Relaxed surfaces of HgSn2Bi2 (I4/mmm)

Miller indices refer to the conventional cell with roughly a = 5.1 Å, c = 14.2 Å. A slab's termination, or an adsorbate's site, needn't be the most stable one. Unless it was free, the lattice is the bulk crystal's, which may come from another functional.

A (001) slab (8 Bi, 4 Hg and 8 Sn atoms), relaxed in r2SCAN+rVV10:
20
Lattice="4.9999 0 0 0 9.9997 0 0 0 28.4376" pbc="T T F"
Hg 0 0 8.141
Bi 2.5 2.524 8.926
Bi 2.5 7.475 8.926
Sn 2.5 0 10.657
Sn 0 2.552 10.7
Sn 2.5 5 10.741
Sn 0 7.448 10.7
Bi 0 0 12.434
Bi 0 5 12.522
Hg 2.5 2.481 14.219
Hg 2.5 7.519 14.219
Bi 0 5 15.915
Bi 0 0 16.003
Sn 0 2.552 17.738
Sn 2.5 5 17.697
Sn 0 7.448 17.738
Sn 2.5 0 17.78
Bi 2.5 2.524 19.512
Bi 2.5 7.475 19.512
Hg 0 0 20.296

A (001) slab (4 Bi, 2 Hg and 4 Sn atoms), relaxed in r2SCAN+rVV10 with the first 5 atoms held:
10
Lattice="4.9999 0 0 0 4.9999 0 0 0 26.731" pbc="T T F"
Sn 2.5 0 10.724
Sn 0 2.5 10.724
Bi 0 0 12.512
Hg 2.5 2.5 14.219
Bi 0 0 15.925
Hg 0 0 8.022
Bi 2.5 2.5 8.938
Sn 2.5 0 17.695
Sn 0 2.5 17.695
Bi 2.5 2.5 19.446

A (105) slab (12 Bi, 6 Hg and 12 Sn atoms), relaxed in r2SCAN+rVV10 with the first 14 atoms held:
30
Lattice="4.9999 0 0 -2.4999 14.3208 0 0 0 28.8306" pbc="T T F"
Sn 2.5 13.844 11.5
Bi 0 2.578 11.84
Hg 2.5 5.593 12.11
Bi 0 8.608 12.38
Sn 0 11.662 12.72
Sn 2.5 9.48 13.94
Bi 2.5 12.535 14.281
Hg 2.5 1.229 14.55
Bi 0 4.244 14.82
Sn 0 7.298 15.16
Sn 2.5 5.116 16.38
Bi 2.5 8.171 16.721
Hg 0 11.185 16.99
Bi 2.5 14.2 17.26
Sn 2.497 7.101 7.775
Bi 2.501 4.087 7.96
Hg 0 1.182 8.189
Bi -0.003 8.08 9.178
Sn 0.001 5.023 9.632
Bi 0 13.166 9.946
Sn 2.5 2.003 10.203
Hg 2.498 10.429 10.294
Sn 0 2.837 17.523
Hg 0.001 6.27 18.753
Sn 2.5 0.392 18.88
Bi 2.5 3.525 19.1
Sn 2.498 11.65 19.416
Bi 2.5 8.606 19.932
Bi -0.002 12.608 21.068
Sn 0 9.602 21.321
